Relaxed structures from a DFT study of these cases:
- Si2H6 adsorbed on Si(110), with one H on each top Si atom
- the reaction Si-H* + Si2H6 → Si-SiH3* + SiH4 on Si(110), with one H on each top Si atom
- the reaction Si2H6 → SiH2(SiH3)* + H* (opening one of the surface's Si-Si bonds) on Si(110), with one H on each top Si atom
- the reaction Si-H* + Si2H6 → Si-SiH2(SiH3)* + H2 on Si(110), with one H on each top Si atom

They can include metastable forms and reference structures, such as a clean host or a free molecule. Learned potentials proposed many of the starting structures, and made any amorphous part.

A slab (H28Si62), relaxed in r2SCAN+rVV10 with the first 24 atoms held:
90
Lattice="11.531 0 0 0 10.8715 0 0 0 30" pbc="T T F"
H 0 0.874 6
H 3.844 0.874 6
H 7.687 0.874 6
H 1.922 3.203 6
H 5.766 3.203 6
H 9.609 3.203 6
H 0 6.309 6
H 3.844 6.309 6
H 7.687 6.309 6
H 1.922 8.639 6
H 5.766 8.639 6
H 9.609 8.639 6
Si 0 0 7.214
Si 3.844 0 7.214
Si 7.687 0 7.214
Si 1.922 4.077 7.214
Si 5.766 4.077 7.214
Si 9.609 4.077 7.214
Si 0 5.436 7.214
Si 3.844 5.436 7.214
Si 7.687 5.436 7.214
Si 1.922 9.513 7.214
Si 5.766 9.513 7.214
Si 9.609 9.513 7.214
Si 3.844 1.36 9.127
Si 7.689 1.357 9.13
Si 11.529 1.358 9.127
Si 1.921 2.717 9.128
Si 5.767 2.717 9.127
Si 9.608 2.719 9.13
Si 3.845 6.798 9.126
Si 7.688 6.796 9.127
Si 11.529 6.795 9.127
Si 1.92 8.152 9.125
Si 5.767 8.154 9.128
Si 9.609 8.156 9.138
Si 1.924 4.082 11.043
Si 5.766 4.08 11.042
Si 9.608 4.081 11.048
Si 0 5.438 11.046
Si 3.845 5.44 11.045
Si 7.689 5.441 11.047
Si 1.918 9.511 11.041
Si 5.767 9.512 11.048
Si 3.841 10.863 11.039
Si 11.526 10.87 11.045
Si 9.609 9.504 11.074
Si 7.691 10.869 11.051
Si 11.53 1.373 12.949
Si 5.757 2.703 12.947
Si 3.84 1.347 12.955
Si 7.69 1.364 12.964
Si 1.927 2.716 12.954
Si 9.606 2.732 12.974
Si 0.004 6.791 12.97
Si 3.844 6.796 12.968
Si 7.684 6.792 12.974
Si 9.613 8.146 13.013
Si 1.922 8.156 12.962
Si 5.766 8.156 12.97
Si 0.006 0.016 14.857
Si 1.923 4.07 14.87
Si 5.743 4.053 14.857
Si 9.6 4.099 14.894
Si 0.011 5.42 14.876
Si 3.839 5.418 14.871
Si 7.648 5.404 14.867
Si 1.923 9.534 14.863
Si 5.78 9.525 14.88
Si 9.632 9.523 14.932
Si 3.853 10.865 14.875
Si 7.705 10.868 14.872
H 0.012 0.901 16.061
H 3.845 0.873 16.084
H 7.699 0.867 16.088
H 1.927 3.195 16.082
H 5.744 3.183 16.072
H 9.605 3.217 16.102
H 0.064 6.3 16.083
H 3.848 6.282 16.092
H 7.557 6.267 16.079
H 1.915 8.647 16.067
H 5.778 8.65 16.092
H 9.386 7.062 17.051
Si 9.598 8.53 17.08
H 8.417 9.128 17.769
H 0.948 7.83 18.249
H 0.589 10.217 18.18
Si 11.475 8.906 18.44
H 11.021 8.879 19.856

A slab (H28Si62), relaxed in r2SCAN+rVV10 with the first 24 atoms held:
90
Lattice="11.531 0 0 0 10.8715 0 0 0 30" pbc="T T F"
H 0 0.874 6
H 3.844 0.874 6
H 7.687 0.874 6
H 1.922 3.203 6
H 5.766 3.203 6
H 9.609 3.203 6
H 0 6.31 6
H 3.844 6.31 6
H 7.687 6.31 6
H 1.922 8.639 6
H 5.766 8.639 6
H 9.609 8.639 6
Si 0 0 7.214
Si 3.844 0 7.214
Si 7.687 0 7.214
Si 1.922 4.077 7.214
Si 5.766 4.077 7.214
Si 9.609 4.077 7.214
Si 0 5.436 7.214
Si 3.844 5.436 7.214
Si 7.687 5.436 7.214
Si 1.922 9.513 7.214
Si 5.766 9.513 7.214
Si 9.609 9.513 7.214
Si 3.844 1.359 9.128
Si 7.689 1.358 9.129
Si 11.529 1.357 9.127
Si 1.921 2.717 9.127
Si 5.766 2.717 9.129
Si 9.609 2.718 9.129
Si 3.844 6.798 9.126
Si 7.689 6.796 9.128
Si 11.53 6.797 9.127
Si 1.921 8.154 9.128
Si 5.767 8.153 9.127
Si 9.608 8.157 9.138
Si 1.922 4.082 11.042
Si 5.763 4.084 11.043
Si 9.609 4.082 11.046
Si 3.842 5.441 11.044
Si 7.688 5.439 11.048
Si 11.53 5.441 11.047
Si 1.921 9.51 11.048
Si 5.769 9.51 11.045
Si 3.846 10.864 11.042
Si 7.69 10.87 11.049
Si 11.528 10.867 11.044
Si 9.609 9.505 11.073
Si 0 1.365 12.95
Si 1.929 2.71 12.949
Si 3.846 1.352 12.956
Si 7.683 1.375 12.954
Si 5.759 2.722 12.956
Si 9.611 2.726 12.965
Si 0.002 6.791 12.975
Si 3.842 6.795 12.968
Si 7.683 6.79 12.975
Si 9.606 8.145 13.01
Si 1.92 8.155 12.972
Si 5.764 8.154 12.967
Si 7.684 0.014 14.859
Si 11.525 0.006 14.859
Si 1.938 4.059 14.863
Si 5.764 4.074 14.875
Si 9.617 4.084 14.886
Si 0.026 5.404 14.87
Si 3.846 5.42 14.874
Si 7.685 5.413 14.879
Si 1.914 9.53 14.878
Si 5.767 9.529 14.871
Si 9.601 9.534 14.921
Si 3.841 10.867 14.874
H 0.002 0.894 16.061
H 3.845 0.874 16.083
H 7.675 0.879 16.08
H 1.938 3.185 16.076
H 5.758 3.195 16.084
H 9.615 3.201 16.093
H 0.082 6.268 16.084
H 3.835 6.288 16.092
H 7.663 6.287 16.091
H 1.902 8.658 16.094
H 5.761 8.654 16.082
Si 9.426 8.641 17.093
H 10.071 7.319 17.292
H 7.981 8.496 17.419
H 9.816 0.677 18.319
H 0.31 10.238 18.414
Si 10.365 10.193 18.575
H 10.052 9.809 19.976

A slab (H30Si62), relaxed in r2SCAN+rVV10 with the first 24 atoms held:
92
Lattice="11.531 0 0 0 10.8715 0 0 0 30" pbc="T T F"
H 0 0.874 6
H 3.844 0.874 6
H 7.687 0.874 6
H 1.922 3.203 6
H 5.766 3.203 6
H 9.609 3.203 6
H 0 6.31 6
H 3.844 6.31 6
H 7.687 6.31 6
H 1.922 8.639 6
H 5.766 8.639 6
H 9.609 8.639 6
Si 0 0 7.214
Si 3.844 0 7.214
Si 7.687 0 7.214
Si 1.922 4.077 7.214
Si 5.766 4.077 7.214
Si 9.609 4.077 7.214
Si 0 5.436 7.214
Si 3.844 5.436 7.214
Si 7.687 5.436 7.214
Si 1.922 9.513 7.214
Si 5.766 9.513 7.214
Si 9.609 9.513 7.214
Si 0.004 1.372 9.12
Si 3.848 1.361 9.12
Si 7.69 1.363 9.125
Si 1.928 2.723 9.123
Si 5.771 2.725 9.138
Si 9.607 2.726 9.136
Si 3.847 6.801 9.125
Si 11.52 6.788 9.124
Si 1.907 8.138 9.116
Si 5.773 8.149 9.127
Si 9.604 8.15 9.13
Si 7.683 6.78 9.156
Si 0.005 0.025 11.039
Si 7.7 -0.001 11.036
Si 1.93 4.097 11.029
Si 3.854 5.449 11.046
Si 1.9 9.488 11.029
Si 5.78 9.506 11.045
Si 9.632 9.529 11.034
Si 3.825 10.812 10.989
Si 5.757 4.07 11.078
Si 9.604 4.09 11.059
Si 7.683 5.441 11.115
Si 11.529 5.441 11.05
Si 3.767 1.261 12.893
Si 7.67 1.36 12.948
Si 11.512 1.417 12.943
Si 5.668 2.584 12.912
Si 1.927 2.721 12.922
Si 9.566 2.763 12.994
Si 0.011 6.79 12.977
Si 3.878 6.809 12.967
Si 7.728 6.847 13.025
Si 1.931 8.141 12.96
Si 5.791 8.183 12.992
Si 9.65 8.204 12.968
Si 0.04 0.07 14.845
Si 1.996 4.067 14.837
H 6.975 4.308 14.781
Si 7.711 0.024 14.866
Si 5.589 3.783 14.899
Si 9.665 4.117 14.931
Si 0.092 5.4 14.876
Si 3.916 5.41 14.85
Si 1.9 9.512 14.861
Si 5.779 9.56 14.902
Si 9.662 9.613 14.861
Si 3.815 10.841 14.85
Si 8.231 5.965 15.156
H 9.195 6.971 15.683
H 3.741 0.899 16.016
H 1.976 3.184 16.041
H 0.07 0.93 16.067
H 7.764 0.923 16.055
H 9.636 3.233 16.135
H 3.944 6.221 16.106
H 0.139 6.266 16.093
H 1.854 8.651 16.082
H 5.781 8.679 16.111
H 9.723 8.856 16.141
H 7.133 5.989 16.159
Si 5.439 2.937 17.09
H 5.891 1.534 17.264
H 4.01 3.008 17.501
H 8.097 4.335 18.212
H 6.124 5.693 18.549
Si 6.653 4.306 18.557
H 6.507 3.754 19.931
